Relaxed structures: Nb2AuC

In Nb2AuC, one C atom in 8 was replaced by B, N or Ge. All runs used one cell of 32 atoms, in which the atoms and the lattice relaxed.

B substituting for C in Nb2AuC (P63/mmc), 1 in 8, relaxed in r2SCAN (VASP):
{"group": "P-3m1", "cell": {"a": 6.327, "c": 13.868}, "sites": [["Au", "2d", "1/3", "2/3", 0.7475], ["Au", "6i", 0.1675, 0.335, 0.2502], ["B", "1a", 0, 0, 0], ["C", "1b", 0, 0, 0.5], ["C", "3e", 0, 0.5, 0], ["C", "3f", 0, 0.5, 0.5], ["Nb", "2d", "1/3", "2/3", 0.085], ["Nb", "2d", "1/3", "2/3", 0.4145], ["Nb", "6i", 0.1665, 0.333, 0.5855], ["Nb", "6i", 0.1683, 0.3367, 0.9124]]}

B substituting for C in Nb2AuC (P63/mmc), 1 in 8, relaxed in PBEsol (VASP):
{"group": "P-3m1", "cell": {"a": 6.257, "c": 13.827}, "sites": [["Au", "2d", "1/3", "2/3", 0.7473], ["Au", "6i", 0.1673, 0.3346, 0.2501], ["B", "1a", 0, 0, 0], ["C", "1b", 0, 0, 0.5], ["C", "3e", 0, 0.5, 0], ["C", "3f", 0, 0.5, 0.5], ["Nb", "2d", "1/3", "2/3", 0.0852], ["Nb", "2d", "1/3", "2/3", 0.4142], ["Nb", "6i", 0.1665, 0.3329, 0.5857], ["Nb", "6i", 0.1686, 0.3373, 0.9122]]}

N substituting for C in Nb2AuC (P63/mmc), 1 in 8, relaxed in r2SCAN (VASP):
{"group": "P-3m1", "cell": {"a": 6.323, "c": 13.801}, "sites": [["Au", "2d", "1/3", "2/3", 0.7516], ["Au", "6i", 0.1652, 0.3305, 0.2496], ["C", "1b", 0, 0, 0.5], ["C", "3e", 0, 0.5, 0], ["C", "3f", 0, 0.5, 0.5], ["N", "1a", 0, 0, 0], ["Nb", "2d", "1/3", "2/3", 0.0864], ["Nb", "2d", "1/3", "2/3", 0.4135], ["Nb", "6i", 0.1669, 0.3338, 0.5859], ["Nb", "6i", 0.1674, 0.3348, 0.9154]]}

N substituting for C in Nb2AuC (P63/mmc), 1 in 8, relaxed in PBEsol (VASP):
{"group": "P-3m1", "cell": {"a": 6.255, "c": 13.751}, "sites": [["Au", "2d", "1/3", "2/3", 0.7517], ["Au", "6i", 0.1656, 0.3312, 0.2497], ["C", "1b", 0, 0, 0.5], ["C", "3e", 0, 0.5, 0], ["C", "3f", 0, 0.5, 0.5], ["N", "1a", 0, 0, 0], ["Nb", "2d", "1/3", "2/3", 0.0865], ["Nb", "2d", "1/3", "2/3", 0.4135], ["Nb", "6i", 0.1668, 0.3336, 0.5861], ["Nb", "6i", 0.1669, 0.3338, 0.9152]]}

Ge substituting for C in Nb2AuC (P63/mmc), 1 in 8, relaxed in r2SCAN (VASP):
{"group": "P-3m1", "cell": {"a": 6.458, "c": 13.73}, "sites": [["Au", "2d", "1/3", "2/3", 0.7385], ["Au", "6i", 0.1679, 0.3359, 0.251], ["C", "1b", 0, 0, 0.5], ["C", "3e", 0, 0.5, 0], ["C", "3f", 0, 0.5, 0.5], ["Ge", "1a", 0, 0, 0], ["Nb", "2d", "1/3", "2/3", 0.0848], ["Nb", "2d", "1/3", "2/3", 0.4148], ["Nb", "6i", 0.1661, 0.3322, 0.5837], ["Nb", "6i", 0.1825, 0.3649, 0.9062]]}

Ge substituting for C in Nb2AuC (P63/mmc), 1 in 8, relaxed in PBEsol (VASP):
{"group": "P-3m1", "cell": {"a": 6.378, "c": 13.713}, "sites": [["Au", "2d", "1/3", "2/3", 0.7391], ["Au", "6i", 0.168, 0.3359, 0.251], ["C", "1b", 0, 0, 0.5], ["C", "3e", 0, 0.5, 0], ["C", "3f", 0, 0.5, 0.5], ["Ge", "1a", 0, 0, 0], ["Nb", "2d", "1/3", "2/3", 0.0849], ["Nb", "2d", "1/3", "2/3", 0.4144], ["Nb", "6i", 0.1661, 0.3321, 0.5844], ["Nb", "6i", 0.1825, 0.3649, 0.9059]]}
